Relaxed structures: Pnnm PtGe2(110) on P21/m TaSe3(001)

4 cells of PtGe2(110) on 3 of TaSe3(001), with [1-1-2] along [1-10]; the film is strained by +3.2% and +1.3% in the plane and −1.4% along its normal. The learned potential PET-MAD placed the film on the substrate, for up to three pairs of terminations. DFT then relaxed up to 6 Å on each side of the interface, with the rest of the substrate held and the rest of the film rigid, and the same atoms of each slab alone.

The interface (48 Ge, 24 Pt, 72 Se and 24 Ta atoms), relaxed in r2SCAN+rVV10:
168
Lattice="3.516 9.8762 0 -10.548 0 0 0 0 44.8" pbc="T T F"
Se -4.398 9.419 6.628
Se -0.882 9.419 6.628
Se 2.634 9.419 6.628
Se -7.915 6.296 7.317
Se -4.399 6.296 7.317
Se -0.884 6.296 7.317
Se -6.156 3.511 7.568
Se -2.64 3.511 7.568
Se 0.876 3.511 7.568
Ta -6.156 8.168 8.025
Ta -2.64 8.168 8.025
Ta 0.876 8.168 8.025
Ta -7.911 4.397 9.304
Ta -4.395 4.397 9.304
Ta -0.879 4.397 9.304
Se -4.396 9.16 9.706
Se -0.88 9.16 9.706
Se 2.636 9.16 9.706
Se -6.151 2.489 9.853
Se -2.635 2.489 9.853
Se 0.881 2.489 9.853
Se -6.154 6.246 10.02
Se -2.638 6.246 10.02
Se 0.878 6.246 10.02
Se -7.911 4.483 12.058
Se -4.395 4.483 12.058
Se -0.879 4.483 12.058
Se -4.395 8.241 12.157
Se -0.879 8.241 12.157
Se 2.637 8.241 12.157
Se -9.669 1.606 12.432
Se -6.153 1.606 12.432
Se -2.637 1.606 12.432
Ta -6.153 6.348 12.756
Ta -2.637 6.348 12.756
Ta 0.879 6.348 12.756
Ta -7.911 2.583 14.141
Ta -4.395 2.583 14.141
Ta -0.879 2.583 14.141
Se -7.911 7.171 14.501
Se -4.395 7.171 14.501
Se -0.879 7.171 14.501
Se -6.153 4.47 14.749
Se -2.637 4.47 14.749
Se 0.879 4.47 14.749
Se -9.669 0.929 15.223
Se -6.153 0.929 15.223
Se -2.637 0.929 15.223
Se -7.911 2.912 16.947
Se -4.395 2.912 16.947
Se -0.879 2.912 16.947
Se -4.395 9.248 17.421
Se -0.879 9.248 17.421
Se 2.637 9.248 17.421
Se -6.153 6.546 17.67
Se -2.637 6.546 17.67
Se 0.879 6.546 17.67
Ta -9.669 1.258 18.03
Ta -6.153 1.258 18.03
Ta -2.637 1.258 18.03
Ta -7.911 7.37 19.414
Ta -4.395 7.37 19.414
Ta -0.879 7.37 19.414
Se -7.911 2.236 19.739
Se -4.395 2.236 19.739
Se -0.879 2.236 19.739
Se -6.153 5.476 20.013
Se -2.637 5.476 20.013
Se 0.879 5.476 20.013
Se -6.153 9.235 20.113
Se -2.637 9.235 20.113
Se 0.879 9.235 20.113
Se -7.898 1.382 22.169
Se -4.389 1.383 22.242
Se -0.895 1.381 22.195
Se -4.4 7.525 22.184
Se -0.875 7.509 22.163
Se 2.637 7.522 22.169
Se -2.671 4.641 22.433
Se 0.883 4.558 22.489
Se -6.161 4.542 22.584
Ta -6.156 9.4 22.873
Ta -2.629 9.383 22.88
Ta 0.862 9.363 22.893
Ta -0.876 5.508 24.127
Ta -7.933 5.552 24.178
Ta -4.437 5.6 24.205
Se -0.911 0.399 24.629
Se -4.41 0.337 24.654
Se -7.895 0.396 24.701
Se -2.547 7.372 24.845
Se -6.211 7.49 24.826
Se 0.863 7.348 24.907
Se -2.722 3.747 25.024
Se 0.851 4.014 25.432
Se -6.325 4.304 25.715
Ge -3.853 6.213 26.778
Ge -5.26 8.98 26.768
Ge -1.289 0.592 27.414
Ge -3.054 3.189 27.476
Ge -0.414 6.756 27.834
Ge -7.486 1.891 27.932
Ge 1.127 4.276 27.911
Ge -1.946 9.431 28.049
Pt -9.532 0.567 28.544
Pt -6.939 4.266 28.52
Pt -5.1 1.999 28.61
Pt -0.813 2.862 28.626
Pt -2.398 5.406 28.582
Pt -3.974 7.923 28.553
Pt 0.462 8.943 28.614
Pt 1.998 6.537 28.658
Ge -6.063 6.566 29.367
Ge -4.536 4.266 29.528
Ge 2.802 8.8 29.521
Ge -2.82 1.411 29.578
Ge -4.511 9.54 30.444
Ge 0.751 2.14 30.485
Ge -1.005 4.556 30.474
Ge -2.666 7.043 30.51
Ge -5.998 1.111 30.818
Ge -7.721 3.578 30.815
Ge -0.66 8.479 30.83
Ge 1.036 5.989 30.879
Ge -6.04 6.579 31.878
Ge -2.55 1.633 32.017
Ge -4.307 4.124 31.985
Ge 2.745 9.038 31.975
Pt -4.508 0.264 32.722
Pt -0.115 1.498 32.722
Pt -6.266 2.732 32.722
Pt -1.873 3.967 32.722
Pt -8.024 5.202 32.722
Pt -3.631 6.436 32.722
Pt 0.765 7.671 32.722
Pt -5.389 8.905 32.722
Ge -8.242 1.352 33.454
Ge 0.549 3.821 33.454
Ge -1.21 6.291 33.454
Ge -2.967 8.76 33.454
Ge -4.803 1.917 34.632
Ge -6.561 4.386 34.632
Ge 2.229 6.855 34.632
Ge 0.471 9.324 34.632
Ge -1.007 0.87 34.983
Ge -2.765 3.339 34.983
Ge -4.523 5.808 34.983
Ge -6.281 8.277 34.983
Ge -8.126 1.432 35.928
Ge 0.664 3.901 35.928
Ge -1.094 6.37 35.928
Ge -2.852 8.839 35.928
Pt -10.117 0.038 36.853
Pt -5.765 1.245 36.856
Pt -1.327 2.507 36.853
Pt -7.523 3.714 36.856
Pt -3.085 4.976 36.853
Pt 1.267 6.183 36.856
Pt -4.843 7.445 36.853
Pt -0.491 8.652 36.856
Ge -3.3 1.131 37.462
Ge -5.058 3.6 37.462
Ge -6.815 6.069 37.462
Ge 1.974 8.538 37.462
Ge -9.522 2.303 38.19
Ge -0.732 4.772 38.19
Ge -2.49 7.241 38.19
Ge -4.248 9.71 38.19

The strained slab of Pnnm PtGe2(110) alone (48 Ge and 24 Pt atoms), relaxed in r2SCAN+rVV10:
72
Lattice="3.516 9.8762 0 -10.548 0 0 0 0 24" pbc="T T F"
Ge -1.228 0.706 6.627
Ge -2.986 3.174 6.627
Ge -4.745 5.644 6.627
Ge -6.503 8.113 6.627
Ge -7.47 1.871 7.222
Ge 1.32 4.34 7.222
Ge -0.439 6.809 7.222
Ge -2.196 9.277 7.221
Pt -9.454 0.489 7.88
Pt -4.994 1.764 7.88
Pt -0.665 2.958 7.88
Pt -6.753 4.234 7.88
Pt -2.423 5.426 7.879
Pt 2.036 6.704 7.88
Pt -4.181 7.896 7.879
Pt 0.279 9.172 7.88
Ge -2.642 1.572 8.842
Ge -4.401 4.04 8.841
Ge -6.159 6.51 8.841
Ge 2.632 8.98 8.842
Ge -9.751 2.14 9.752
Ge -0.961 4.609 9.751
Ge -2.719 7.078 9.751
Ge -4.477 9.547 9.751
Ge -5.966 1.091 10.111
Ge -7.724 3.561 10.111
Ge 1.065 6.03 10.111
Ge -0.693 8.499 10.111
Ge -2.54 1.647 11.291
Ge -4.298 4.116 11.291
Ge -6.056 6.585 11.291
Ge 2.734 9.054 11.291
Pt -4.508 0.272 12.008
Pt -0.115 1.507 12.009
Pt -6.266 2.741 12.008
Pt -1.873 3.976 12.009
Pt -8.024 5.21 12.008
Pt -3.631 6.445 12.009
Pt 0.766 7.679 12.008
Pt -5.389 8.914 12.009
Ge -8.241 1.361 12.74
Ge 0.549 3.83 12.74
Ge -1.209 6.299 12.74
Ge -2.967 8.768 12.74
Ge -4.802 1.926 13.919
Ge -6.56 4.395 13.919
Ge 2.23 6.864 13.919
Ge 0.472 9.333 13.919
Ge -1.006 0.878 14.27
Ge -2.764 3.348 14.27
Ge -4.522 5.816 14.27
Ge -6.28 8.286 14.27
Ge -8.125 1.44 15.215
Ge 0.665 3.909 15.215
Ge -1.093 6.378 15.215
Ge -2.851 8.847 15.215
Pt -10.117 0.046 16.139
Pt -5.764 1.254 16.142
Pt -1.327 2.516 16.139
Pt -7.522 3.723 16.142
Pt -3.085 4.985 16.139
Pt 1.268 6.192 16.142
Pt -4.843 7.454 16.139
Pt -0.49 8.661 16.142
Ge -3.299 1.139 16.748
Ge -5.057 3.608 16.748
Ge -6.815 6.077 16.748
Ge 1.975 8.546 16.748
Ge -9.521 2.311 17.477
Ge -0.732 4.78 17.477
Ge -2.49 7.249 17.477
Ge -4.247 9.718 17.477
